Relaxed point defects in HfBa2Sr2Sc2O8ZnTe2 (I-4m2)

Each is one defect in a periodic cell, named by the atoms that it adds and removes. Nearby atoms may have rearranged, and its site needn't be the most stable one. Unless it was free, the lattice is the bulk crystal's, which may come from another functional.

N in place of one O atom (Ba10Hf5NO39Sc10Sr10Te10Zn5, charge -1), loosely relaxed in r2SCAN:
90
Lattice="8.3549 4.1775 0 4.1775 -8.3549 0 2.0887 2.0887 -18.3489" pbc="T T T"
O 12.515 -2.156 -18.345
O 4.168 -2.03 -18.344
O 8.369 -2.037 -18.346
O 4.184 2.036 -18.344
O 8.355 2.088 -18.347
O 6.265 -6.335 -16.262
Ba 8.326 -4.186 -16.272
O 10.44 -2.09 -16.274
O 6.269 -2.027 -16.262
Ba 4.18 -0.004 -16.28
Ba 8.338 -0.01 -16.268
Ba 12.555 -0.002 -16.272
O 6.271 2.103 -16.271
O 10.44 2.071 -16.271
Ba 8.364 4.177 -16.265
Sc 6.266 -6.28 -14.271
Sc 6.263 -2.081 -14.273
Sc 10.441 -2.092 -14.273
Sc 6.264 2.092 -14.272
Sc 10.443 2.078 -14.271
O 6.264 -4.18 -14.036
O 10.446 -4.177 -13.998
O 4.176 -2.092 -13.958
O 8.353 -2.087 -13.961
O 12.531 -2.093 -13.965
O 6.268 0.006 -13.999
O 10.435 -0.005 -13.996
O 4.177 2.085 -13.958
O 8.354 2.086 -13.96
O 10.444 4.166 -14.002
Sr 8.351 -4.179 -12.54
Sr 4.178 -0.004 -12.528
Sr 8.353 -0.002 -12.522
Sr 12.53 -0.005 -12.537
Sr 8.355 4.175 -12.529
Te 6.266 -6.267 -10.792
Te 6.262 -2.087 -10.796
Te 10.445 -2.091 -10.781
Te 6.262 2.081 -10.79
Te 10.448 2.084 -10.782
Zn 4.187 -2.094 -9.174
Zn 8.348 -2.098 -9.175
Zn 12.539 -2.083 -9.168
Zn 4.17 2.092 -9.175
Zn 8.35 2.084 -9.173
Te 4.175 -4.177 -7.552
Te 8.354 -4.178 -7.554
Te 4.17 -0.004 -7.564
Te 8.356 -0.007 -7.559
Te 8.353 4.175 -7.559
Sr 6.262 -6.269 -5.814
Sr 2.088 -2.094 -5.828
Sr 6.263 -2.09 -5.832
Sr 10.443 -2.094 -5.815
Sr 6.266 2.085 -5.827
O 4.175 -6.27 -4.358
O 4.177 -2.083 -4.401
O 8.346 -2.095 -4.403
O 4.181 2.088 -4.402
O 8.354 2.076 -4.398
O 6.264 -4.176 -4.342
O 10.443 -4.183 -4.34
O 2.087 -0.005 -4.345
O 6.265 -0.004 -4.342
O 10.442 -0.003 -4.345
Sc 4.174 -4.169 -4.078
Sc 8.353 -4.181 -4.078
Sc 4.175 0.003 -4.079
Sc 8.355 -0.011 -4.078
Sc 8.355 4.161 -4.078
Ba 6.238 -6.274 -2.079
O 8.353 -4.179 -2.077
O 4.179 -4.107 -2.089
Ba 2.09 -2.095 -2.067
Ba 6.249 -2.1 -2.08
Ba 10.467 -2.091 -2.079
O 4.179 0.015 -2.079
O 8.351 -0.018 -2.078
Ba 6.276 2.089 -2.082
O 8.354 4.1 -2.088
Hf 4.17 -8.308 -0.001
N 4.168 -6.27 -0.009
O 8.318 -6.267 -0.003
Hf 4.176 -4.232 -0.002
Hf 8.353 -4.183 -0.001
O 4.198 -2.056 -0.003
O 8.392 -2.095 -0.004
Hf 4.17 -0.016 0
Hf 8.359 0.007 0
O 8.334 2.05 -0.001

N in place of one O atom (Ba10Hf5NO39Sc10Sr10Te10Zn5, charge +1), loosely relaxed in r2SCAN:
90
Lattice="8.3549 4.1775 0 4.1775 -8.3549 0 2.0887 2.0887 -18.3489" pbc="T T T"
O 6.28 -4.18 -18.336
O 4.178 -2.091 -18.331
O 8.354 -2.088 -18.333
O 12.534 -2.088 -18.33
O 6.255 -0.002 -18.336
Hf 2.088 2.089 -18.345
O 4.178 2.086 -18.337
Hf 6.267 2.085 -18.346
O 8.354 2.084 -18.329
O 6.264 4.172 -18.321
O 10.443 4.18 -18.319
O 6.266 -6.261 -16.27
Ba 8.356 -4.181 -16.264
O 6.268 -2.088 -16.272
O 10.444 -2.085 -16.27
Ba 4.173 0 -16.263
Ba 8.355 -0.003 -16.26
Ba 12.534 0.002 -16.263
O 6.265 2.079 -16.271
O 10.445 2.081 -16.272
Ba 8.354 4.173 -16.263
Sc 6.265 -6.267 -14.279
Sc 6.265 -2.09 -14.281
Sc 10.444 -2.089 -14.28
Sc 6.267 2.086 -14.28
Sc 10.444 2.086 -14.281
O 6.269 -4.178 -14.004
O 10.442 -4.179 -14.006
O 4.178 -2.088 -13.957
O 8.355 -2.093 -13.957
O 12.532 -2.091 -13.959
O 6.265 -0.002 -14.003
O 10.445 -0.002 -13.999
O 4.178 2.088 -13.96
O 8.356 2.088 -13.959
O 10.444 4.176 -14.008
Sr 8.354 -4.18 -12.559
Sr 4.178 0.002 -12.56
Sr 8.353 -0.005 -12.565
Sr 12.537 -0.002 -12.561
Sr 8.354 4.176 -12.562
Te 6.262 -6.266 -10.789
Te 6.263 -2.088 -10.777
Te 10.444 -2.087 -10.773
Te 6.258 2.086 -10.788
Te 10.451 2.088 -10.789
Zn 4.172 -2.104 -9.187
Zn 8.351 -2.095 -9.183
Zn 12.541 -2.072 -9.189
Zn 4.162 2.071 -9.197
Zn 8.359 2.094 -9.198
Te 4.167 -4.179 -7.574
Te 8.356 -4.195 -7.6
Te 4.18 -0.02 -7.594
Te 8.356 0.006 -7.598
Te 8.356 4.191 -7.595
Sr 6.266 -6.271 -5.777
Sr 2.089 -2.091 -5.785
Sr 6.285 -2.089 -5.797
Sr 10.425 -2.093 -5.794
Sr 6.266 2.087 -5.786
O 4.168 -6.271 -4.375
O 4.186 -2.089 -4.373
N 8.354 -2.09 -4.372
O 4.173 2.062 -4.415
O 8.361 2.114 -4.417
O 6.248 -4.205 -4.348
O 10.458 -4.202 -4.348
O 2.089 -0.005 -4.349
O 6.251 0.02 -4.35
O 10.461 0.026 -4.349
Sc 4.176 -4.181 -4.064
Sc 8.352 -4.161 -4.067
Sc 4.179 0.003 -4.066
Sc 8.358 -0.02 -4.067
Sc 8.354 4.172 -4.064
Ba 6.27 -6.268 -2.103
O 4.178 -4.176 -2.062
Ba 2.077 -2.094 -2.098
Ba 6.293 -2.088 -2.107
Ba 10.418 -2.089 -2.108
O 4.177 0.006 -2.062
O 8.357 0.045 -2.05
Ba 6.267 2.083 -2.1
O 8.353 4.166 -2.06
O 8.354 -4.227 -2.049
Hf 4.175 -4.181 0.001
Hf 8.355 -4.184 0.002
O 8.355 -2.09 -0.003
Hf 8.354 0.003 0

N in place of one O atom (Ba10Hf5NO39Sc10Sr10Te10Zn5, atomic moments summing to 0.6 μB), loosely relaxed in r2SCAN:
90
Lattice="8.3549 4.1775 0 4.1775 -8.3549 0 2.0887 2.0887 -18.3489" pbc="T T T"
Hf 6.265 -6.262 -18.345
O 6.282 -4.176 -18.332
O 4.178 -2.091 -18.324
O 8.355 -2.085 -18.326
Hf 10.445 -2.092 -18.344
O 12.533 -2.084 -18.328
O 6.255 0 -18.331
O 4.177 2.089 -18.331
Hf 6.266 2.086 -18.343
O 8.354 2.086 -18.327
Hf 10.444 2.097 -18.342
O 6.265 4.174 -18.31
O 10.444 4.184 -18.313
O 6.267 -6.255 -16.27
Ba 8.357 -4.177 -16.251
O 6.268 -2.089 -16.271
O 10.444 -2.077 -16.267
Ba 4.175 0 -16.252
Ba 12.531 0.003 -16.255
O 6.267 2.081 -16.269
O 10.442 2.076 -16.266
Ba 8.356 4.179 -16.251
Ba 8.353 0 -16.248
Sc 6.265 -6.265 -14.272
Sc 6.266 -2.088 -14.272
Sc 10.443 -2.087 -14.269
Sc 6.266 2.087 -14.27
Sc 10.443 2.089 -14.269
O 6.265 -4.176 -14.021
O 10.443 -4.177 -14.024
O 4.178 -2.089 -13.967
O 8.354 -2.09 -13.964
O 12.532 -2.087 -13.967
O 6.266 -0.001 -14.018
O 10.444 0.001 -14.013
O 4.177 2.088 -13.968
O 8.354 2.091 -13.964
O 10.443 4.178 -14.024
Sr 8.354 -4.18 -12.541
Sr 4.177 0.001 -12.542
Sr 8.353 -0.001 -12.539
Sr 12.532 0 -12.538
Sr 8.354 4.18 -12.541
Te 6.262 -6.272 -10.812
Te 6.262 -2.089 -10.801
Te 10.445 -2.078 -10.793
Te 6.262 2.087 -10.8
Te 10.446 2.085 -10.801
Zn 4.176 -2.101 -9.195
Zn 8.353 -2.095 -9.198
Zn 12.543 -2.075 -9.2
Zn 4.158 2.08 -9.206
Zn 8.359 2.092 -9.206
Te 4.171 -4.179 -7.579
Te 8.348 -4.193 -7.601
Te 4.178 -0.011 -7.587
Te 8.362 0.006 -7.599
Te 8.351 4.187 -7.6
Sr 6.262 -6.267 -5.801
Sr 2.09 -2.089 -5.8
Sr 6.285 -2.088 -5.802
Sr 10.426 -2.094 -5.807
Sr 6.264 2.094 -5.802
O 4.165 -6.272 -4.365
O 4.189 -2.087 -4.367
N 8.357 -2.092 -4.355
O 4.165 2.057 -4.412
O 8.365 2.113 -4.408
O 6.244 -4.213 -4.34
O 10.458 -4.211 -4.331
O 2.088 -0.001 -4.341
O 6.251 0.035 -4.335
O 10.464 0.031 -4.342
Sc 4.177 -4.177 -4.068
Sc 8.351 -4.153 -4.07
Sc 4.18 0.005 -4.066
Sc 8.357 -0.029 -4.069
Sc 8.352 4.171 -4.071
Ba 6.269 -6.262 -2.104
O 4.176 -4.178 -2.06
Ba 2.09 -2.091 -2.104
Ba 6.286 -2.084 -2.117
Ba 10.423 -2.09 -2.11
O 4.173 0.018 -2.057
Ba 6.263 2.091 -2.11
O 8.359 4.159 -2.061
O 8.347 -4.23 -2.044
O 8.361 0.054 -2.043
Hf 4.177 -4.176 0.002
O 8.352 -2.087 -0.006
